Relaxed structures from a DFT study of these cases:
- interstitial F in Mo3Si (Pm-3n)
- off-center F on Si's site in Mo3Si (Pm-3n)
- off-center F on Mo's site in Mo3Si (Pm-3n)

They can include metastable forms and reference structures, such as a clean host or a free molecule. Learned potentials proposed many of the starting structures, and made any amorphous part.

A periodic cell (FMo161Si54), relaxed in r2SCAN:
216
Lattice="14.6531 0 0 0 14.6531 0 0 0 14.6531" pbc="T T T"
Si 0.039 0 0.019
Si 4.845 0 0.019
Mo 1.214 2.44 0.015
Mo 3.67 2.44 0.015
Mo 8.548 2.442 -0.001
Mo 10.99 2.442 -0.001
Si 0 4.88 0.001
Si 4.885 4.88 0.001
Si 9.769 4.884 -0.001
Mo 6.105 7.327 0.001
Mo 13.432 7.327 0.001
Si 0 9.773 0.001
Si 4.885 9.773 0.001
Si 9.769 9.769 -0.001
Mo 1.214 12.213 0.015
Mo 3.67 12.213 0.015
Mo 8.548 12.211 -0.001
Mo 10.99 12.211 -0.001
Mo 7.347 0 1.214
Mo 12.19 0 1.214
Mo 2.442 4.88 1.223
Mo 7.327 4.886 1.22
Mo 12.21 4.886 1.22
Mo 2.442 9.773 1.223
Mo 7.327 9.767 1.22
Mo 12.21 9.767 1.22
Mo 2.442 0 1.476
Mo 4.937 1.22 2.42
Mo 9.769 1.223 2.442
Mo 14.601 1.22 2.42
Si 7.33 2.445 2.442
Si 12.207 2.445 2.442
Mo 4.886 3.667 2.447
Mo 9.769 3.664 2.442
Mo 14.651 3.667 2.447
Mo 4.886 6.105 2.441
Mo 9.769 6.107 2.441
Mo 14.651 6.105 2.441
Si 2.442 7.327 2.437
Si 7.326 7.327 2.442
Si 12.211 7.327 2.442
Mo 4.886 8.548 2.441
Mo 9.769 8.546 2.441
Mo 14.651 8.548 2.441
Mo 4.886 10.986 2.447
Mo 9.769 10.989 2.442
Mo 14.651 10.986 2.447
Si 7.33 12.208 2.442
Si 12.207 12.208 2.442
Mo 4.937 13.433 2.42
Mo 9.769 13.43 2.442
Mo 14.601 13.433 2.42
Si 2.442 2.457 2.454
Si 2.442 12.196 2.454
F 2.442 0 3.663
Mo 7.348 0 3.655
Mo 12.189 0 3.655
Mo 2.442 4.906 3.672
Mo 7.329 4.887 3.663
Mo 12.208 4.887 3.663
Mo 2.442 9.747 3.672
Mo 7.329 9.766 3.663
Mo 12.208 9.766 3.663
Si 4.899 0 4.872
Si 9.769 0 4.89
Si 14.638 0 4.872
Mo 6.11 2.444 4.88
Mo 8.547 2.444 4.886
Mo 10.99 2.444 4.886
Mo 13.428 2.444 4.88
Mo 1.222 2.495 4.907
Mo 3.662 2.495 4.907
Si 4.887 4.888 4.884
Si 9.769 4.884 4.884
Si 14.65 4.888 4.884
Mo 1.219 7.327 4.885
Mo 3.665 7.327 4.885
Mo 6.106 7.327 4.885
Mo 8.549 7.327 4.886
Mo 10.988 7.327 4.886
Mo 13.431 7.327 4.885
Si 4.887 9.765 4.884
Si 9.769 9.769 4.884
Si 14.65 9.765 4.884
Mo 1.222 12.158 4.907
Mo 3.662 12.158 4.907
Mo 6.11 12.209 4.88
Mo 8.547 12.209 4.886
Mo 10.99 12.209 4.886
Mo 13.428 12.209 4.88
Mo 2.442 0 5.85
Mo 7.322 0 6.104
Mo 12.215 0 6.104
Mo 2.442 4.905 6.112
Mo 7.328 4.885 6.107
Mo 12.209 4.885 6.107
Mo 2.442 9.748 6.112
Mo 7.328 9.768 6.107
Mo 12.209 9.768 6.107
Mo 0.002 1.228 7.311
Mo 4.883 1.228 7.311
Mo 9.769 1.221 7.329
Si 2.442 2.403 7.308
Si 7.322 2.442 7.326
Si 12.215 2.442 7.326
Mo 0.002 3.666 7.332
Mo 4.883 3.666 7.332
Mo 9.769 3.663 7.325
Mo 0 6.106 7.327
Mo 4.884 6.106 7.327
Mo 9.769 6.105 7.328
Si 2.442 7.327 7.334
Si 7.326 7.327 7.327
Si 12.211 7.327 7.327
Mo 0 8.547 7.327
Mo 4.884 8.547 7.327
Mo 9.769 8.548 7.328
Mo 0.002 10.987 7.332
Mo 4.883 10.987 7.332
Mo 9.769 10.99 7.325
Si 7.322 12.211 7.326
Si 12.215 12.211 7.326
Si 2.442 12.25 7.308
Mo 0.002 13.425 7.311
Mo 4.883 13.425 7.311
Mo 9.769 13.432 7.329
Mo 2.442 0 8.459
Mo 7.32 0 8.545
Mo 12.218 0 8.545
Mo 7.327 4.885 8.548
Mo 12.21 4.885 8.548
Mo 7.327 9.768 8.548
Mo 12.21 9.768 8.548
Mo 2.442 4.876 8.551
Mo 2.442 9.777 8.551
Si 0.023 0 9.754
Si 4.862 0 9.754
Si 9.769 0 9.767
Mo 1.223 2.438 9.764
Mo 3.661 2.438 9.764
Mo 6.103 2.438 9.77
Mo 8.546 2.441 9.767
Mo 10.992 2.441 9.767
Mo 13.435 2.438 9.77
Si -0.001 4.884 9.77
Si 4.885 4.884 9.77
Si 9.769 4.882 9.769
Mo 1.222 7.327 9.772
Mo 3.663 7.327 9.772
Mo 6.105 7.327 9.77
Mo 8.548 7.327 9.77
Mo 10.99 7.327 9.77
Mo 13.432 7.327 9.77
Si -0.001 9.769 9.77
Si 4.885 9.769 9.77
Si 9.769 9.771 9.769
Mo 1.223 12.215 9.764
Mo 3.661 12.215 9.764
Mo 6.103 12.215 9.77
Mo 8.546 12.212 9.767
Mo 10.992 12.212 9.767
Mo 13.435 12.215 9.77
Mo 2.442 0 10.99
Mo 7.322 0 10.988
Mo 12.215 0 10.988
Mo 2.442 4.88 10.992
Mo 7.326 4.884 10.99
Mo 12.211 4.884 10.99
Mo 2.442 9.773 10.992
Mo 7.326 9.769 10.99
Mo 12.211 9.769 10.99
Mo 0.004 1.219 12.216
Mo 4.88 1.219 12.216
Mo 9.769 1.221 12.208
Si 2.442 2.419 12.225
Si 7.326 2.443 12.209
Si 12.212 2.443 12.209
Mo 0.004 3.661 12.21
Mo 4.88 3.661 12.21
Mo 9.769 3.663 12.21
Mo 0.001 6.104 12.213
Mo 4.883 6.104 12.213
Mo 9.769 6.106 12.21
Si 2.442 7.327 12.213
Si 7.325 7.327 12.211
Si 12.213 7.327 12.211
Mo 0.001 8.55 12.213
Mo 4.883 8.55 12.213
Mo 9.769 8.548 12.21
Mo 0.004 10.993 12.21
Mo 4.88 10.993 12.21
Mo 9.769 10.99 12.21
Si 2.442 12.234 12.225
Si 7.326 12.21 12.209
Si 12.212 12.21 12.209
Mo 0.004 13.434 12.216
Mo 4.88 13.434 12.216
Mo 9.769 13.432 12.208
Mo 7.318 0 13.428
Mo 12.219 0 13.428
Mo 2.442 4.878 13.435
Mo 7.327 4.885 13.432
Mo 12.21 4.885 13.432
Mo 2.442 9.775 13.435
Mo 7.327 9.768 13.432
Mo 12.21 9.768 13.432
Mo 2.442 0 13.521
Si 9.769 0 14.646
Mo 6.108 2.441 14.648
Mo 13.429 2.441 14.648
Mo 6.108 12.212 14.648
Mo 13.429 12.212 14.648
Mo 1.221 7.327 14.651
Mo 3.663 7.327 14.651
Mo 8.547 7.327 14.652
Mo 10.99 7.327 14.652
